Relaxed crystal structures

RaSr2SeBr4 (I4/mcm), relaxed in r2SCAN+rVV10:
{"group": "I4/mcm", "cell": {"a": 8.428, "c": 13.965}, "sites": [["Ra", "4a", 0, 0, 0.25], ["Sr", "8h", 0.1645, 0.6645, 0], ["Se", "4c", 0, 0, 0], ["Br", "16l", 0.1467, 0.6467, 0.3552]]}

RaBe2SeBr4 (P-421m), relaxed in r2SCAN+rVV10:
{"group": "P-42_1m", "cell": {"a": 5.038, "c": 17.232}, "sites": [["Se", "2c", 0, 0.5, 0.0009], ["Be", "4e", 0.2523, 0.7523, 0.0757], ["Br", "4d", 0, 0, 0.1518], ["Br", "2b", 0, 0, 0.5], ["Ra", "2c", 0, 0.5, 0.3766], ["Br", "2c", 0, 0.5, 0.6776]]}

AcBe2SeBr5 (P-421m), relaxed in r2SCAN+rVV10:
{"group": "P-42_1m", "cell": {"a": 5.161, "c": 18.328}, "sites": [["Se", "2a", 0, 0, 0], ["Be", "4e", 0.2515, 0.7515, 0.0697], ["Br", "2c", 0, 0.5, 0.1396], ["Br", "2c", 0, 0.5, 0.86], ["Br", "4d", 0, 0, 0.2995], ["Ac", "2c", 0, 0.5, 0.3837], ["Br", "2b", 0, 0, 0.5]]}

Ra2AlSeBr5 (Cc), relaxed in r2SCAN+rVV10:
{"group": "Cc", "cell": {"a": 18.35, "b": 6.24, "c": 11.78, "beta": 110.47}, "sites": [["Ra", "4a", 0.158, 0.4566, 0.079], ["Ra", "4a", 0.8337, 0.4674, 0.4242], ["Al", "4a", -0.0051, 0.0594, 0.2273], ["Se", "4a", -0.0091, 0.2652, 0.0679], ["Br", "4a", 1.0003, 0.2599, 0.401], ["Br", "4a", 0.1029, 0.8273, 0.2972], ["Br", "4a", 0.8869, 0.8313, 0.1961], ["Br", "4a", 0.2361, 0.9525, 0.1193], ["Br", "4a", 0.7544, 0.9548, 0.3791]]}
